Relaxed crystal structures

EuPb3 (Pm-3m), relaxed in PBE:
{"group": "Pm-3m", "cell": {"a": 4.97}, "sites": [["Eu", "1a", 0, 0, 0], ["Pb", "3c", 0, 0.5, 0.5]]}

YSn3 (Pm-3m), relaxed in PBE:
{"group": "Pm-3m", "cell": {"a": 4.725}, "sites": [["Y", "1a", 0, 0, 0], ["Sn", "3c", 0, 0.5, 0.5]]}

Sc3In (Pm-3m), relaxed in PBE:
{"group": "Pm-3m", "cell": {"a": 4.532}, "sites": [["In", "1a", 0, 0, 0], ["Sc", "3c", 0, 0.5, 0.5]]}

Sc3In (Pm-3m), no spin, relaxed in PBE:
{"group": "Pm-3m", "cell": {"a": 4.529}, "sites": [["In", "1a", 0, 0, 0], ["Sc", "3c", 0, 0.5, 0.5]]}

ScZr3 (Pm-3m), relaxed in PBE:
{"group": "Pm-3m", "cell": {"a": 4.531}, "sites": [["Sc", "1a", 0, 0, 0], ["Zr", "3c", 0, 0.5, 0.5]]}

Zr3Pb (Pm-3m), relaxed in PBE:
{"group": "Pm-3m", "cell": {"a": 4.513}, "sites": [["Pb", "1a", 0, 0, 0], ["Zr", "3c", 0, 0.5, 0.5]]}

Zr3Bi (Pm-3m), relaxed in PBE:
{"group": "Pm-3m", "cell": {"a": 4.521}, "sites": [["Bi", "1a", 0, 0, 0], ["Zr", "3c", 0, 0.5, 0.5]]}

Sc3Hf (Pm-3m), relaxed in PBE:
{"group": "Pm-3m", "cell": {"a": 4.555}, "sites": [["Hf", "1a", 0, 0, 0], ["Sc", "3c", 0, 0.5, 0.5]]}

Sc3Pb (Pm-3m), relaxed in PBE:
{"group": "Pm-3m", "cell": {"a": 4.568}, "sites": [["Pb", "1a", 0, 0, 0], ["Sc", "3c", 0, 0.5, 0.5]]}

LuIn3 (Pm-3m), relaxed in PBE:
{"group": "Pm-3m", "cell": {"a": 4.613}, "sites": [["Lu", "1a", 0, 0, 0], ["In", "3c", 0, 0.5, 0.5]]}

LuZr3 (Pm-3m), relaxed in PBE:
{"group": "Pm-3m", "cell": {"a": 4.596}, "sites": [["Lu", "1a", 0, 0, 0], ["Zr", "3c", 0, 0.5, 0.5]]}
